Relaxed surfaces of TmIr4B4 (P42/n)

Miller indices refer to the conventional cell with roughly a = 7.6 Å, c = 4.0 Å. A slab's termination, or an adsorbate's site, needn't be the most stable one. Unless it was free, the lattice is the bulk crystal's, which may come from another functional.

A (100) slab (16 B, 16 Ir and 4 Tm atoms), relaxed in RPBE with the first 14 atoms held:
36
Lattice="7.6464 0 0 0 7.9997 0 0 0 22.9464" pbc="T T F"
Ir 2.747 3.456 10.242
Ir 2.747 7.456 10.242
B 3.616 1.449 10.272
B 3.616 5.449 10.272
Ir 0.68 1.456 10.638
Ir 0.68 5.456 10.638
Tm 5.735 3 11.473
Tm 5.735 7 11.473
Ir 3.143 1.456 12.308
Ir 3.143 5.456 12.308
B 0.207 1.449 12.674
Ir 1.076 3.456 12.705
B 0.207 5.449 12.674
Ir 1.076 7.456 12.705
Tm 1.953 5.455 8.136
Ir 6.798 6.541 8.648
Ir 4.864 4.627 8.845
Ir 6.62 2.57 8.857
B 4.307 6.599 8.895
Ir 4.926 0.533 8.996
B 4.375 2.572 8.981
B 7.056 4.556 8.984
B 7.039 0.545 9.146
B 0.729 7.485 9.646
B 0.645 3.464 9.78
B 3.179 7.464 13.166
B 3.094 3.485 13.301
B 4.43 4.545 13.801
B 4.414 0.556 13.962
Ir 6.543 4.533 13.95
B 7.095 6.572 13.966
Ir 6.605 0.627 14.101
B 7.163 2.599 14.052
Ir 4.849 6.569 14.089
Ir 4.671 2.541 14.298
Tm 1.87 1.455 14.81

A (100) slab (16 B, 16 Ir and 4 Tm atoms), relaxed in RPBE with the first 19 atoms held:
36
Lattice="7.6464 0 0 0 7.9997 0 0 0 22.9464" pbc="T T F"
Tm 1.953 5.455 6.886
Ir 6.798 6.541 7.398
Ir 6.62 2.57 7.607
Ir 4.864 4.627 7.595
B 4.307 6.599 7.645
Ir 4.926 0.533 7.746
B 4.375 2.572 7.731
B 7.056 4.556 7.734
B 7.039 0.545 7.896
B 0.729 7.485 8.396
B 0.645 3.464 8.53
B 3.616 1.449 9.022
Ir 2.747 3.456 8.992
B 3.616 5.449 9.022
Ir 2.747 7.456 8.992
Ir 0.68 1.456 9.388
Ir 0.68 5.456 9.388
Tm 5.735 3 10.223
Tm 5.735 7 10.223
Ir 3.074 1.43 11.003
Ir 3.037 5.427 11.06
B 0.175 1.43 11.415
Ir 1.073 3.424 11.421
Ir 1.097 7.48 11.433
B 0.399 5.477 11.576
B 3.206 7.478 11.884
B 3.099 3.446 11.989
B 4.41 4.518 12.522
Ir 6.539 4.514 12.634
B 7.078 6.55 12.708
B 7.105 2.569 12.765
Ir 4.826 6.534 12.796
B 4.403 0.513 12.905
Ir 6.598 0.582 12.866
Ir 4.68 2.505 12.98
Tm 1.838 1.454 13.539

A (100) slab with C added as an adsorbate (16 B, 1 C, 16 Ir and 4 Tm atoms), relaxed in RPBE with the first 19 atoms held:
37
Lattice="7.6464 0 0 0 7.9997 0 0 0 22.9464" pbc="T T F"
Tm 1.953 5.455 6.886
Ir 6.798 6.541 7.398
Ir 6.62 2.57 7.607
Ir 4.864 4.627 7.595
B 4.307 6.599 7.645
Ir 4.926 0.533 7.746
B 4.375 2.572 7.731
B 7.056 4.556 7.734
B 7.039 0.545 7.896
B 0.729 7.485 8.396
B 0.645 3.464 8.53
B 3.616 1.449 9.022
Ir 2.747 3.456 8.992
B 3.616 5.449 9.022
Ir 2.747 7.456 8.992
Ir 0.68 1.456 9.388
Ir 0.68 5.456 9.388
Tm 5.735 3 10.223
Tm 5.735 7 10.223
Ir 3.046 1.454 11.011
Ir 3.023 5.447 11.044
B 0.189 1.479 11.375
Ir 1.047 3.462 11.411
B 0.292 5.498 11.541
Ir 1.073 7.46 11.463
B 3.181 7.45 11.843
B 3.051 3.489 12.025
B 4.389 0.558 12.534
B 4.418 4.558 12.458
B 7.121 2.6 12.735
Ir 6.53 4.55 12.69
Ir 6.557 0.638 12.765
Ir 4.67 2.548 12.921
Ir 4.78 6.569 12.872
B 7.121 6.471 13.208
Tm 1.793 1.386 13.623
C 0.499 7.486 13.616

A (100) slab with C added as an adsorbate (16 B, 1 C, 16 Ir and 4 Tm atoms), relaxed in RPBE with the first 19 atoms held:
37
Lattice="7.6464 0 0 0 7.9997 0 0 0 22.9464" pbc="T T F"
Tm 1.953 5.455 6.886
Ir 6.798 6.541 7.398
Ir 6.62 2.57 7.607
Ir 4.864 4.627 7.595
B 4.307 6.599 7.645
Ir 4.926 0.533 7.746
B 4.375 2.572 7.731
B 7.056 4.556 7.734
B 7.039 0.545 7.896
B 0.729 7.485 8.396
B 0.645 3.464 8.53
B 3.616 1.449 9.022
Ir 2.747 3.456 8.992
B 3.616 5.449 9.022
Ir 2.747 7.456 8.992
Ir 0.68 1.456 9.388
Ir 0.68 5.456 9.388
Tm 5.735 3 10.223
Tm 5.735 7 10.223
Ir 3.066 1.428 10.981
Ir 3.099 5.424 11.114
B 0.238 1.406 11.426
Ir 1.116 3.402 11.428
Ir 1.103 7.456 11.391
B 0.487 5.437 11.559
B 3.204 3.387 11.912
B 3.107 7.606 12.164
B 4.483 4.505 12.471
Ir 6.557 4.502 12.584
B 7.19 6.511 12.643
B 7.161 2.544 12.691
Ir 4.776 2.373 12.949
Ir 4.917 6.593 12.893
Ir 6.845 0.534 13.117
C 3.651 0.248 13.537
Tm 1.793 1.587 13.667
B 5.035 0.473 14.026

A (100) slab with C added as an adsorbate (16 B, 1 C, 16 Ir and 4 Tm atoms), relaxed in RPBE with the first 19 atoms held:
37
Lattice="7.6464 0 0 0 7.9997 0 0 0 22.9464" pbc="T T F"
Tm 1.953 5.455 6.886
Ir 6.798 6.541 7.398
Ir 6.62 2.57 7.607
Ir 4.864 4.627 7.595
B 4.307 6.599 7.645
Ir 4.926 0.533 7.746
B 4.375 2.572 7.731
B 7.056 4.556 7.734
B 7.039 0.545 7.896
B 0.729 7.485 8.396
B 0.645 3.464 8.53
B 3.616 1.449 9.022
Ir 2.747 3.456 8.992
B 3.616 5.449 9.022
Ir 2.747 7.456 8.992
Ir 0.68 1.456 9.388
Ir 0.68 5.456 9.388
Tm 5.735 3 10.223
Tm 5.735 7 10.223
Ir 3.072 1.501 11.032
Ir 3.067 5.421 11.057
B 0.236 1.471 11.426
Ir 1.092 3.488 11.444
B 0.247 5.477 11.517
Ir 1.019 7.459 11.46
B 3.161 7.452 11.769
B 3.078 3.486 12.069
B 4.451 0.591 12.412
B 4.394 4.564 12.545
B 7.02 6.606 12.716
Ir 6.518 4.544 12.774
Ir 4.829 6.597 12.774
Ir 6.638 0.699 12.901
B 7.616 2.637 12.952
Ir 4.618 2.491 13.161
Tm 2.079 1.156 13.625
C 6.436 2.64 13.91

A (100) slab (16 B, 16 Ir and 4 Tm atoms), relaxed in RPBE with the first 19 atoms held:
36
Lattice="7.6464 0 0 0 7.9997 0 0 0 22.9464" pbc="T T F"
Tm 1.953 5.455 6.886
Ir 6.798 6.541 7.398
Ir 6.62 2.57 7.607
Ir 4.864 4.627 7.595
B 4.307 6.599 7.645
Ir 4.926 0.533 7.746
B 4.375 2.572 7.731
B 7.056 4.556 7.734
B 7.039 0.545 7.896
B 0.729 7.485 8.396
B 0.645 3.464 8.53
B 3.616 1.449 9.022
Ir 2.747 3.456 8.992
B 3.616 5.449 9.022
Ir 2.747 7.456 8.992
Ir 0.68 1.456 9.388
Ir 0.68 5.456 9.388
Tm 5.735 3 10.223
Tm 5.735 7 10.223
Ir 3.061 1.435 10.995
Ir 3.041 5.43 11.061
B 0.179 1.423 11.419
Ir 1.071 3.422 11.419
Ir 1.103 7.477 11.44
B 0.407 5.474 11.578
B 3.229 7.5 11.888
B 3.107 3.436 11.971
B 4.408 4.512 12.517
Ir 6.532 4.508 12.621
B 7.083 6.542 12.706
B 7.113 2.565 12.759
Ir 4.825 6.534 12.804
Ir 6.615 0.575 12.892
B 4.436 0.498 13.046
Ir 4.682 2.491 12.982
Tm 1.847 1.455 13.541
